Relaxed structures: Fdd2 Ag2O3(010) on F-43m InP(110)

4 cells of Ag2O3(010) on 3 of InP(110), with [001] along [1-1-2]; the film is strained by −0.4% and −2.7% in the plane and +1.2% along its normal. The learned potential PET-MAD placed the film on the substrate, for up to three pairs of terminations. DFT then relaxed up to 6 Å on each side of the interface, with the rest of the substrate held and the rest of the film rigid, and the same atoms of each slab alone.

The strained slab of Fdd2 Ag2O3(010) alone (56 Ag and 84 O atoms), relaxed in r2SCAN+rVV10:
140
Lattice="4.162 5.886 0 -8.3241 5.886 0 0 0 35.84" pbc="T T F"
O -2.943 3.833 7.098
O -0.862 6.776 7.098
O -6.064 8.247 7.098
O -3.983 11.19 7.098
Ag -1.082 4.272 7.552
Ag -6.284 5.743 7.552
Ag 0.999 7.215 7.552
Ag -4.203 8.686 7.552
O -1.283 1.737 7.918
O 0.798 4.68 7.918
O -4.404 6.152 7.918
O -2.323 9.095 7.918
Ag 1.199 2.858 8.677
Ag -4.003 4.329 8.677
Ag 3.28 5.801 8.677
Ag -1.922 7.272 8.677
O -1.667 5.391 9.285
O -6.87 6.862 9.285
O 0.414 8.334 9.285
O -4.789 9.805 9.285
O -0.027 3.225 10.281
O -5.23 4.696 10.281
O 2.054 6.168 10.281
O -3.149 7.639 10.281
Ag -2.444 2.207 10.793
Ag -0.363 5.15 10.793
Ag -5.566 6.622 10.793
Ag -3.485 9.565 10.793
O -2.79 4.023 11.42
O -0.709 6.966 11.42
O -5.912 8.438 11.42
O -3.831 11.381 11.42
Ag 0.568 2.3 11.99
Ag -4.635 3.771 11.99
Ag 2.648 5.243 11.99
Ag -2.554 6.714 11.99
O -1.361 1.952 12.465
O 0.72 4.895 12.465
O -4.482 6.367 12.465
O -2.401 9.309 12.465
O -1.88 5.631 13.579
O -7.083 7.103 13.579
O 0.201 8.574 13.579
O -5.002 10.046 13.579
Ag -2.009 3.059 14.042
Ag 0.072 6.002 14.042
Ag -5.13 7.473 14.042
Ag -3.049 10.416 14.042
O -0.161 3.342 14.654
O -5.364 4.813 14.654
O 1.92 6.285 14.654
O -3.283 7.756 14.654
Ag 0.191 1.515 15.274
Ag 2.272 4.458 15.274
Ag -2.931 5.929 15.274
Ag -0.85 8.873 15.274
O -2.649 3.971 15.731
O -0.568 6.914 15.731
O -5.77 8.386 15.731
O -3.689 11.329 15.731
O -1.091 1.762 16.841
O 0.99 4.705 16.841
O -4.212 6.177 16.841
O -2.131 9.12 16.841
Ag -1.372 3.722 17.301
Ag -6.574 5.194 17.301
Ag 0.709 6.665 17.301
Ag -4.493 8.137 17.301
O -1.718 5.55 17.925
O -6.921 7.021 17.925
O 0.363 8.493 17.925
O -4.84 9.964 17.925
Ag -0.448 0.853 18.531
Ag 1.633 3.796 18.531
Ag -3.57 5.267 18.531
Ag -1.488 8.21 18.531
O -0.32 3.424 18.993
O -5.523 4.895 18.993
O 1.761 6.367 18.993
O -3.442 7.838 18.993
O -2.921 4.16 20.107
O -0.84 7.103 20.107
O -6.042 8.574 20.107
O -3.961 11.517 20.107
Ag -0.968 4.53 20.57
Ag -6.171 6.002 20.57
Ag 1.113 7.473 20.57
Ag -4.09 8.945 20.57
O -1.202 1.87 21.182
O 0.879 4.813 21.182
O -4.323 6.285 21.182
O -2.242 9.228 21.182
Ag 1.231 2.986 21.802
Ag -3.971 4.458 21.802
Ag 3.312 5.929 21.802
Ag -1.89 7.401 21.802
O -1.608 5.442 22.259
O -6.811 6.914 22.259
O 0.473 8.386 22.259
O -4.73 9.857 22.259
O -0.05 3.234 23.368
O -5.253 4.705 23.368
O 2.031 6.177 23.368
O -3.172 7.648 23.368
Ag -2.421 2.241 23.842
Ag -0.34 5.184 23.842
Ag -5.542 6.656 23.842
Ag -3.461 9.599 23.842
O -2.789 4.069 24.429
O -0.708 7.012 24.429
O -5.911 8.483 24.429
O -3.83 11.426 24.429
Ag 0.573 2.311 25.064
Ag -4.629 3.783 25.064
Ag 2.654 5.254 25.064
Ag -2.548 6.726 25.064
O -1.367 1.961 25.556
O 0.714 4.904 25.556
O -4.488 6.376 25.556
O -2.407 9.319 25.556
O -1.92 5.564 26.569
O -7.122 7.035 26.569
O 0.161 8.507 26.569
O -5.041 9.978 26.569
Ag -2.129 3.009 27.176
Ag -0.048 5.952 27.176
Ag -5.251 7.423 27.176
Ag -3.17 10.366 27.176
O -0.304 3.228 28.014
O -5.507 4.7 28.014
O 1.777 6.171 28.014
O -3.426 7.643 28.014
Ag -0.077 1.293 28.319
Ag 2.004 4.236 28.319
Ag -3.198 5.707 28.319
Ag -1.117 8.65 28.319
O -2.998 3.797 28.77
O -0.917 6.74 28.77
O -6.119 8.211 28.77
O -4.038 11.154 28.77
